Relaxed structures: In0.0625Al0.9375As/Al0.25Ga0.75As0.0625Sb0.9375 on InP(001)

Each layer is strained to the substrate's lattice, and an alloy is one quasirandom cell.

Bulk Al0.25Ga0.75As0.0625Sb0.9375, strained in its (001) plane (4 Al, 1 As, 12 Ga and 15 Sb atoms), relaxed in r2SCAN+rVV10:
32
Lattice="8.3226 0 0 0 8.3226 0 0 0 12.5668" pbc="T T T"
Ga 4.165 4.164 0.79
Al 8.32 4.163 0.775
Ga 4.255 8.318 0.877
Al 8.209 8.318 0.883
Sb 2.084 -0.001 2.365
Sb 2.088 4.161 2.363
Sb 6.236 4.165 2.36
As 6.233 8.321 2.37
Ga 6.234 1.994 3.847
Ga 6.234 6.331 3.846
Ga 2.091 2.081 3.934
Ga 2.091 6.242 3.934
Sb 4.182 2.065 5.479
Sb 8.304 2.072 5.46
Sb 4.185 6.259 5.476
Sb 8.301 6.252 5.456
Ga 4.181 4.165 7.041
Ga 8.306 4.165 7.036
Al -0.001 8.32 7.062
Ga 4.166 8.321 7.066
Sb 6.235 0.001 8.648
Sb 2.083 4.168 8.624
Sb 6.242 4.161 8.636
Sb 2.091 8.318 8.636
Al 2.088 2.069 10.232
Ga 6.233 2.084 10.214
Ga 6.235 6.239 10.209
Ga 2.09 6.254 10.228
Sb 8.302 2.05 11.8
Sb 4.183 2.061 11.824
Sb 4.178 6.259 11.811
Sb 8.308 6.269 11.788

A superlattice of the two layers (28 Al, 26 As, 18 Ga, 2 In and 22 Sb atoms), relaxed in r2SCAN:
96
Lattice="8.3226 0 0 0 8.3226 0 0 0 35.3465" pbc="T T T"
In 0.004 0.001 0.685
Al 4.165 0.001 0.728
Al 4.188 4.161 0.677
Al 8.299 4.161 0.673
As 2.081 4.161 2.038
As 6.244 4.161 2.083
As 2.17 0.001 2.165
As 6.159 0 2.17
Al 2.094 2.103 3.462
Al 6.232 2.095 3.478
Al 2.094 6.221 3.461
Al 6.232 6.229 3.477
As 0.005 2.084 4.819
As 4.159 2.095 4.84
As 0.005 6.239 4.819
As 4.159 6.228 4.839
Al 0.003 0 6.189
Al 4.159 0 6.192
Al 0.001 4.162 6.189
Al 4.161 4.162 6.193
As 2.091 4.162 7.54
As 6.232 4.162 7.54
As 2.08 0 7.563
As 6.243 0 7.563
Al 2.094 2.096 8.911
Al 6.227 2.097 8.914
Al 2.094 6.228 8.911
Al 6.227 6.226 8.914
As 0.002 2.18 10.226
As 0.002 6.144 10.226
As 4.157 2.084 10.305
As 4.157 6.239 10.305
In -0.001 0 11.684
Al 4.158 0 11.674
Al 0.007 4.162 11.688
Al 4.152 4.162 11.686
As 6.237 4.162 13.046
As 2.183 0 13.136
As 6.135 0 13.13
As 2.082 4.162 13.087
Al 6.218 2.098 14.434
Al 6.218 6.226 14.435
Al 2.1 2.077 14.468
Al 2.1 6.246 14.469
As 4.177 2.083 15.833
As 8.302 2.058 15.785
As 4.177 6.24 15.834
As 8.302 6.266 15.786
Al 8.314 4.161 17.106
Ga 4.239 0.001 17.234
Al 8.224 0.001 17.202
Ga 4.164 4.161 17.185
Sb 2.072 0 18.719
As 6.245 0.002 18.696
Sb 2.065 4.161 18.72
Sb 6.252 4.16 18.721
Ga 6.24 1.983 20.19
Ga 6.239 6.34 20.183
Ga 2.085 2.081 20.284
Ga 2.084 6.242 20.283
Sb 4.184 2.062 21.822
Sb 8.301 2.066 21.812
Sb 4.188 6.261 21.816
Sb 8.297 6.256 21.806
Ga 4.184 4.165 23.384
Ga 8.303 4.164 23.381
Ga 4.166 8.319 23.415
Al 8.321 8.319 23.413
Sb 6.237 0 24.997
Sb 2.083 4.166 24.969
Sb 6.243 4.16 24.988
Sb 2.088 8.319 24.983
Al 2.084 2.068 26.581
Ga 6.237 2.081 26.566
Ga 6.239 6.24 26.562
Ga 2.086 6.254 26.573
Sb 8.311 6.267 28.148
Sb 8.303 2.049 28.161
Sb 4.18 2.051 28.167
Sb 4.176 6.266 28.154
Al 0 4.162 29.706
Ga 4.163 4.163 29.68
Ga 4.254 8.317 29.803
Al 8.212 8.317 29.814
Sb 2.108 4.161 31.272
Sb 6.216 4.166 31.265
Sb 2.088 8.321 31.3
As 6.231 8.319 31.299
Ga 6.213 2.002 32.762
Ga 6.213 6.322 32.769
Ga 2.116 2.089 32.856
Ga 2.116 6.232 32.858
Sb 8.301 2.152 34.329
Sb 8.302 6.171 34.332
Sb 4.19 2.058 34.435
Sb 4.188 6.265 34.438
